Relaxed structures: Fm-3m Cs2SnCl6(111) on P-3m1 SnS2(0001)

1 cell of Cs2SnCl6(111) on 4 of SnS2(0001), with [01-1] along [11-20]; the film is strained by +0.7% and +0.7% in the plane and −0.2% along its normal. The learned potential PET-MAD placed the film on the substrate, for up to three pairs of terminations. DFT then relaxed up to 6 Å on each side of the interface, with the rest of the substrate held and the rest of the film rigid, and the same atoms of each slab alone.

The interface (24 Cl, 8 Cs, 32 S and 20 Sn atoms), relaxed in r2SCAN+rVV10:
84
Lattice="7.3279 0 0 -3.6639 6.3461 0 0 0 57.6" pbc="T T F"
S 1.834 1.06 6.545
S 5.498 1.06 6.545
S 0.002 4.234 6.545
S 3.666 4.234 6.545
Sn 0.002 0.003 8.01
Sn 3.666 0.003 8.01
Sn -1.83 3.176 8.01
Sn 1.834 3.176 8.01
S 0 2.118 9.473
S 3.664 2.118 9.473
S -1.832 5.291 9.473
S 1.832 5.291 9.473
S 1.832 1.058 12.47
S 5.496 1.058 12.47
S 0 4.231 12.47
S 3.664 4.231 12.47
Sn 0 0 13.934
Sn 3.664 0 13.934
Sn -1.832 3.173 13.934
Sn 1.832 3.173 13.934
S 0 2.115 15.398
S 3.664 2.115 15.398
S -1.832 5.288 15.398
S 1.832 5.288 15.398
S 1.832 1.058 18.398
S 5.496 1.058 18.398
S 0 4.231 18.398
S 3.664 4.231 18.398
Sn 0 0 19.862
Sn 3.664 0 19.862
Sn -1.832 3.173 19.862
Sn 1.832 3.173 19.862
S 0 2.115 21.326
S 3.664 2.115 21.326
S -1.832 5.288 21.326
S 1.832 5.288 21.326
S 1.82 1.051 24.325
S 5.495 1.051 24.326
S -0.007 4.214 24.326
S 3.658 4.221 24.355
Sn 1.817 3.159 25.806
Sn 5.497 3.159 25.806
Sn -0.007 6.336 25.767
Sn 3.657 6.345 25.806
S -0.007 2.105 27.265
S 3.657 2.095 27.257
S -1.829 5.284 27.257
S 1.816 5.284 27.257
Cl -0.006 0.089 30.391
Cl -1.754 3.12 30.392
Cl 1.745 3.118 30.391
Cs -0.004 6.339 30.458
Sn -0.005 2.109 31.775
Cl 1.724 1.11 33.213
Cl 5.595 1.112 33.214
Cl -0.003 4.105 33.214
Cs 3.66 4.224 33.286
Cs 0.004 2.11 36.252
Cl 3.663 2.221 36.315
Cl -1.92 5.223 36.314
Cl 1.932 5.232 36.311
Sn 3.668 4.227 37.728
Cl 1.931 3.228 39.144
Cl 5.403 3.22 39.143
Cl 3.665 6.23 39.146
Cs 0.002 6.341 39.206
Cl 1.932 1.001 42.24
Cl 5.408 0.993 42.243
Cs 3.668 4.225 42.182
Cl -0.001 4.336 42.244
Sn 0.003 6.343 43.657
Cl 3.665 1.999 45.075
Cs 0.002 2.11 45.135
Cl -1.733 5.343 45.073
Cl 1.739 5.335 45.072
Cs 0.002 6.342 48.111
Cl -0.003 0.112 48.205
Cl -1.727 3.11 48.2
Cl 1.735 3.102 48.201
Sn 0.002 2.109 49.635
Cl 1.738 1.1 51.033
Cl 5.588 1.107 51.029
Cl 0.003 4.12 51.031
Cs 3.669 4.226 51.025

The strained slab of Fm-3m Cs2SnCl6(111) alone (24 Cl, 8 Cs and 4 Sn atoms), relaxed in r2SCAN+rVV10:
36
Lattice="7.3279 0 0 -3.6639 6.3461 0 0 0 34.56" pbc="T T F"
Cl 0.01 0.094 6.958
Cl -1.737 3.122 6.959
Cl 1.759 3.12 6.959
Cs 0.013 6.342 6.997
Sn 0.011 2.112 8.338
Cl 1.739 1.113 9.782
Cl 5.61 1.115 9.782
Cl 0.012 4.107 9.783
Cs 3.676 4.227 9.867
Cs 0.014 2.109 12.842
Cl 3.673 2.221 12.904
Cl -1.91 5.223 12.903
Cl 1.942 5.232 12.9
Sn 3.678 4.227 14.317
Cl 1.941 3.228 15.733
Cl 5.413 3.22 15.732
Cl 3.675 6.23 15.735
Cs 0.012 6.341 15.795
Cl 1.942 1.001 18.83
Cl 5.418 0.992 18.833
Cs 3.678 4.225 18.771
Cl 0.009 4.336 18.834
Sn 0.013 6.342 20.247
Cl 3.675 1.999 21.665
Cs 0.012 2.11 21.724
Cl -1.723 5.343 21.663
Cl 1.749 5.335 21.662
Cs 0.012 6.342 24.701
Cl 0.007 0.112 24.795
Cl -1.717 3.11 24.79
Cl 1.745 3.102 24.791
Sn 0.012 2.109 26.225
Cl 1.748 1.1 27.622
Cl 5.598 1.107 27.618
Cl 0.013 4.12 27.62
Cs 3.679 4.226 27.614
